Relaxed structures: P-3m1 Ba5Nb4O15(0001) on P41212 SiO2(101)

3 cells of Ba5Nb4O15(0001) on 2 of SiO2(101), with [01-10] along [1-1-1]; the film is strained by −1.2% and −2.6% in the plane and +1.8% along its normal. The learned potential PET-MAD placed the film on the substrate, for up to three pairs of terminations. DFT then relaxed up to 6 Å on each side of the interface, with the rest of the substrate held and the rest of the film rigid, and the same atoms of each slab alone.

The interface (30 Ba, 24 Nb, 170 O and 40 Si atoms), relaxed in r2SCAN+rVV10:
264
Lattice="4.9536 8.4577 0 -4.9536 8.4577 0 0 0 57.6" pbc="T T F"
O -1.046 5.023 6.612
O -1.047 13.48 6.612
Si -0.746 5.911 7.828
O -1.033 7.579 7.766
O 3.921 7.579 7.766
Si -0.746 14.369 7.828
O 0.823 5.942 8.368
O 0.823 14.4 8.368
O -0.398 1.629 8.578
O -2.837 9.314 8.578
O 2.117 9.314 8.578
O -0.398 10.087 8.578
Si 1.109 2.041 8.685
Si 1.109 10.499 8.685
Si -1.317 8.712 8.813
Si 3.637 8.712 8.813
O 1.571 3.469 9.03
O 1.571 11.927 9.03
O -1.627 5.465 9.189
O -1.627 13.923 9.189
Si 1.78 5.123 9.322
Si 1.78 13.581 9.322
O -1.165 8.297 10.356
O 3.789 8.297 10.356
O 1.321 5.317 10.847
O 1.321 13.775 10.847
Si -0.966 8.776 11.894
Si 3.987 8.776 11.894
O -1.3 10.358 11.896
O 3.653 10.358 11.896
Si 0.964 4.868 12.336
O -4.385 8.535 12.325
O 0.569 8.535 12.325
Si 0.964 13.326 12.336
O -0.569 4.381 12.429
O -0.569 12.838 12.429
O 1.908 3.646 12.802
O 1.908 12.104 12.802
Si -1.513 3.158 12.895
O -1.908 7.95 12.906
O 3.046 7.95 12.906
Si -1.513 11.616 12.895
O 1.174 6.131 13.315
Si -3.441 7.708 13.34
Si 1.512 7.708 13.34
O 1.174 14.589 13.315
O -1.174 2.687 14.4
O -1.174 11.144 14.4
O -3.651 8.242 14.846
O 1.303 8.242 14.846
Si -0.964 3.22 15.907
O -1.302 4.797 15.931
Si -0.964 11.678 15.907
O -1.303 13.255 15.931
O 0.569 2.978 16.34
O 0.569 11.436 16.34
O -0.569 7.282 16.444
Si -3.989 7.77 16.351
Si 0.964 7.77 16.351
O -0.569 15.74 16.444
O -3.046 6.547 16.817
O 1.908 6.547 16.817
Si -1.513 6.06 16.911
Si 3.441 6.06 16.911
O -1.908 10.851 16.921
O 3.046 10.851 16.921
O -3.779 9.033 17.33
O 1.174 9.033 17.33
Si -3.441 10.61 17.355
Si 1.512 10.61 17.355
O -1.174 5.588 18.416
O -1.174 14.046 18.416
O 1.302 2.685 18.861
O 1.303 11.143 18.861
Si -0.964 6.121 19.922
O -1.302 7.698 19.946
O 3.651 7.698 19.946
Si -0.964 14.579 19.922
Si 0.964 2.213 20.366
O 0.569 5.88 20.355
Si 0.964 10.671 20.366
O 0.569 14.337 20.355
O -0.569 1.726 20.459
O -0.569 10.183 20.459
O -3.046 9.449 20.832
O 1.908 9.449 20.832
O -1.908 5.295 20.936
O 3.046 5.295 20.936
Si -1.513 8.961 20.926
Si 3.441 8.961 20.926
O 1.187 3.476 21.347
O 1.158 11.935 21.343
Si 1.509 5.058 21.385
Si 1.513 13.508 21.375
O -1.165 8.511 22.411
O 3.821 8.502 22.404
O 1.313 5.529 22.922
O 1.316 13.971 22.904
Si -0.669 8.767 23.918
Si 4.309 8.765 23.927
O -4.065 8.299 24.016
O 0.88 8.403 23.987
O -0.784 1.929 24.187
O -0.92 10.412 24.187
Si 1.293 13.475 24.44
Si 1.126 5.138 24.481
Si -1.315 11.841 24.611
O 2.177 12.126 24.634
O -0.259 12.97 24.731
O 2.155 3.84 24.756
O -0.328 4.493 24.753
O 3.334 7.936 24.882
O -1.598 7.976 24.919
Si -1.273 3.203 25.024
O -3.34 6.187 25.446
Si -3.184 7.848 25.354
Si 1.761 7.982 25.35
O 1.426 6.334 25.479
O 1.411 8.964 26.491
O -3.614 8.608 26.62
Ba 1.126 10.05 28.802
Ba -3.857 7.499 28.891
Ba 1.064 4.597 29.033
O -1.269 3.241 29.301
O -1.492 11.686 29.289
O 1.132 12.89 29.287
O -1.291 14.497 29.343
O -1.471 6.016 29.356
O 1.143 7.285 29.407
O -1.303 8.865 29.372
O 3.497 8.85 29.4
O -3.826 10.175 29.442
Nb -2.234 4.56 30.16
Nb 2.786 7.38 30.219
Nb -2.165 10.246 30.2
Ba -0.515 13.032 31.431
Ba -0.531 1.763 31.47
Ba -0.543 7.392 31.452
O -0.464 4.588 31.664
O -3.032 5.967 31.7
O 1.983 5.959 31.713
O -2.986 8.782 31.717
O 1.927 8.797 31.728
O -0.497 10.249 31.696
O -2.996 11.632 31.719
O 1.977 11.611 31.703
O -0.501 15.866 31.711
Nb 1.132 4.577 32.748
Nb -3.823 7.393 32.734
Nb 1.128 10.216 32.732
O 0.307 3.166 33.997
Ba -2.171 4.577 33.998
O 0.308 5.986 33.995
O -2.17 7.396 34
Ba 2.783 7.396 33.998
O -4.646 8.805 33.995
O 0.307 8.804 33.997
Ba -2.171 10.215 33.998
O 2.784 10.215 34
O 0.308 11.624 33.995
O -2.17 13.034 34
O 0.307 14.443 33.997
Nb -0.519 1.757 35.25
Nb -0.519 7.396 35.25
Nb -0.519 13.034 35.25
O -1.337 3.162 36.288
O -1.343 5.992 36.287
O 1.111 7.391 36.291
O -1.337 8.8 36.288
O 3.611 8.811 36.287
O -3.842 10.211 36.291
O -1.343 11.63 36.287
O 1.111 13.03 36.291
O -1.337 14.439 36.288
Ba 1.13 4.577 36.494
Ba -3.823 7.396 36.494
Ba 1.13 10.216 36.494
Nb -2.167 4.577 37.775
Nb 2.787 7.396 37.775
Nb -2.167 10.215 37.775
O -0.539 4.595 38.63
O -3.002 5.969 38.631
O 1.988 5.981 38.629
O -2.966 8.8 38.629
O 1.951 8.789 38.631
O -0.539 10.233 38.63
O -3.003 11.608 38.631
O 1.988 11.619 38.629
O -0.539 15.871 38.63
Ba -0.517 1.759 39.142
Ba -0.517 7.398 39.142
Ba -0.517 13.036 39.142
Ba 1.128 4.575 40.81
Ba -3.826 7.394 40.81
Ba 1.128 10.213 40.81
O -1.336 3.183 41.322
O -1.374 5.992 41.324
O 1.151 7.377 41.32
O -1.336 8.821 41.322
O 3.58 8.811 41.324
O -3.802 10.196 41.32
O -1.374 11.63 41.324
O 1.151 13.015 41.32
O -1.336 14.46 41.322
Nb -2.175 4.576 42.177
Nb 2.779 7.395 42.177
Nb -2.175 10.214 42.177
Ba -0.519 1.757 43.459
Ba -0.519 7.396 43.459
Ba -0.519 13.034 43.459
O -0.498 4.58 43.663
O -3.002 5.988 43.665
O 1.959 5.978 43.664
O -2.995 8.797 43.664
O 1.952 8.807 43.665
O -0.498 10.219 43.663
O -3.002 11.627 43.665
O 1.959 11.616 43.664
O -0.498 15.857 43.663
Nb 1.131 4.576 44.701
Nb -3.823 7.395 44.701
Nb 1.131 10.214 44.701
O 0.307 3.166 45.955
Ba -2.171 4.577 45.956
O 0.308 5.986 45.953
O -2.17 7.396 45.958
Ba 2.783 7.396 45.956
O -4.646 8.805 45.953
O 0.307 8.804 45.955
Ba -2.171 10.215 45.956
O 2.784 10.215 45.958
O 0.308 11.624 45.953
O -2.17 13.034 45.958
O 0.307 14.443 45.955
Nb -0.518 1.758 47.204
Nb -0.518 7.396 47.204
Nb -0.518 13.035 47.204
O -1.34 6.002 48.25
O 3.614 8.821 48.25
O -1.34 11.64 48.25
O -1.324 3.156 48.251
O 1.095 7.385 48.265
O -1.324 8.794 48.251
O -3.858 10.204 48.265
O 1.095 13.024 48.265
O -1.324 14.433 48.251
Ba 1.137 4.577 48.504
Ba -3.816 7.397 48.504
Ba 1.137 10.216 48.504
Nb -2.157 4.578 49.764
Nb 2.797 7.397 49.764
Nb -2.157 10.216 49.764
O -0.53 4.605 50.6
O -3.002 5.961 50.605
O 2.016 5.973 50.599
O -2.938 8.793 50.599
O 1.952 8.78 50.605
O -0.53 10.244 50.6
O -3.002 11.599 50.605
O 2.016 11.612 50.599
O -0.53 15.882 50.6
Ba -0.495 1.766 50.932
Ba -0.495 7.404 50.932
Ba -0.495 13.043 50.932

The strained slab of P-3m1 Ba5Nb4O15(0001) alone (30 Ba, 24 Nb and 90 O atoms), relaxed in r2SCAN+rVV10:
144
Lattice="4.9536 8.4577 0 -4.9536 8.4577 0 0 0 35.84" pbc="T T F"
Ba 1.105 4.568 7.021
Ba -3.848 7.387 7.021
Ba 1.105 10.206 7.021
O -1.229 3.265 7.317
O -1.511 6.061 7.329
O 1.151 7.25 7.319
O -1.23 8.903 7.317
O 3.443 8.881 7.329
O -3.803 10.069 7.319
O -1.511 11.7 7.329
O 1.151 12.888 7.319
O -1.229 14.542 7.317
Nb -2.183 4.577 8.162
Nb 2.771 7.397 8.162
Nb -2.183 10.216 8.162
Ba -0.524 1.76 9.426
Ba -0.524 7.398 9.425
Ba -0.524 13.037 9.425
O -0.48 4.615 9.654
O -3.037 5.978 9.673
O 1.985 5.954 9.664
O -2.969 8.773 9.665
O 1.917 8.797 9.673
O -0.479 10.254 9.654
O -3.037 11.617 9.673
O 1.985 11.592 9.665
O -0.479 15.892 9.654
Nb 1.133 4.578 10.721
Nb -3.821 7.397 10.721
Nb 1.133 10.216 10.721
O 0.309 3.168 11.963
Ba -2.169 4.579 11.964
O 0.31 5.988 11.962
O -2.168 7.398 11.966
Ba 2.785 7.398 11.964
O -4.644 8.807 11.962
O 0.309 8.806 11.963
Ba -2.169 10.217 11.964
O 2.786 10.217 11.966
O 0.31 11.627 11.962
O -2.168 13.036 11.966
O 0.309 14.445 11.963
Nb -0.517 1.759 13.216
Nb -0.517 7.398 13.216
Nb -0.517 13.036 13.216
O -1.335 3.164 14.254
O -1.341 5.994 14.253
O 1.114 7.394 14.257
O -1.335 8.803 14.254
O 3.613 8.813 14.253
O -3.84 10.213 14.257
O -1.341 11.632 14.253
O 1.114 13.032 14.257
O -1.335 14.441 14.254
Ba 1.133 4.58 14.46
Ba -3.821 7.399 14.46
Ba 1.133 10.218 14.46
Nb -2.165 4.579 15.741
Nb 2.789 7.398 15.741
Nb -2.165 10.218 15.741
O -0.537 4.597 16.596
O -3 5.972 16.597
O 1.99 5.983 16.595
O -2.964 8.802 16.595
O 1.953 8.791 16.597
O -0.537 10.235 16.596
O -3 11.61 16.597
O 1.99 11.621 16.595
O -0.537 15.874 16.596
Ba -0.515 1.762 17.109
Ba -0.515 7.4 17.109
Ba -0.515 13.038 17.109
Ba 1.13 4.577 18.777
Ba -3.824 7.396 18.777
Ba 1.13 10.216 18.777
O -1.334 3.185 19.289
O -1.372 5.994 19.29
O 1.154 7.379 19.286
O -1.334 8.824 19.289
O 3.582 8.813 19.29
O -3.8 10.198 19.286
O -1.372 11.633 19.29
O 1.154 13.018 19.286
O -1.334 14.462 19.289
Nb -2.173 4.578 20.143
Nb 2.781 7.397 20.143
Nb -2.173 10.217 20.143
Ba -0.517 1.76 21.425
Ba -0.517 7.398 21.425
Ba -0.517 13.037 21.425
O -0.495 4.583 21.629
O -3 5.99 21.631
O 1.961 5.98 21.63
O -2.992 8.799 21.63
O 1.954 8.81 21.631
O -0.495 10.221 21.629
O -3 11.629 21.631
O 1.961 11.619 21.63
O -0.496 15.86 21.629
Nb 1.133 4.578 22.667
Nb -3.821 7.397 22.667
Nb 1.133 10.217 22.667
O 0.309 3.168 23.921
Ba -2.169 4.579 23.922
O 0.31 5.988 23.919
O -2.168 7.398 23.924
Ba 2.785 7.398 23.922
O -4.644 8.807 23.919
O 0.309 8.806 23.921
Ba -2.169 10.217 23.922
O 2.786 10.217 23.924
O 0.31 11.627 23.919
O -2.168 13.036 23.924
O 0.309 14.445 23.921
Nb -0.516 1.76 25.171
Nb -0.516 7.399 25.171
Nb -0.516 13.037 25.171
O -1.322 3.158 26.218
O -1.338 6.004 26.216
O 1.097 7.388 26.231
O -1.322 8.797 26.218
O 3.616 8.824 26.216
O -3.856 10.207 26.231
O -1.338 11.643 26.216
O 1.097 13.026 26.231
O -1.322 14.435 26.218
Ba 1.14 4.58 26.47
Ba -3.814 7.399 26.47
Ba 1.14 10.218 26.47
Nb -2.155 4.58 27.731
Nb 2.799 7.4 27.731
Nb -2.155 10.219 27.731
O -0.527 4.608 28.567
O -2.999 5.963 28.572
O 2.018 5.976 28.565
O -2.936 8.795 28.565
O 1.954 8.782 28.572
O -0.527 10.246 28.567
O -2.999 11.602 28.572
O 2.018 11.614 28.565
O -0.527 15.885 28.567
Ba -0.493 1.768 28.898
Ba -0.493 7.407 28.898
Ba -0.493 13.045 28.898
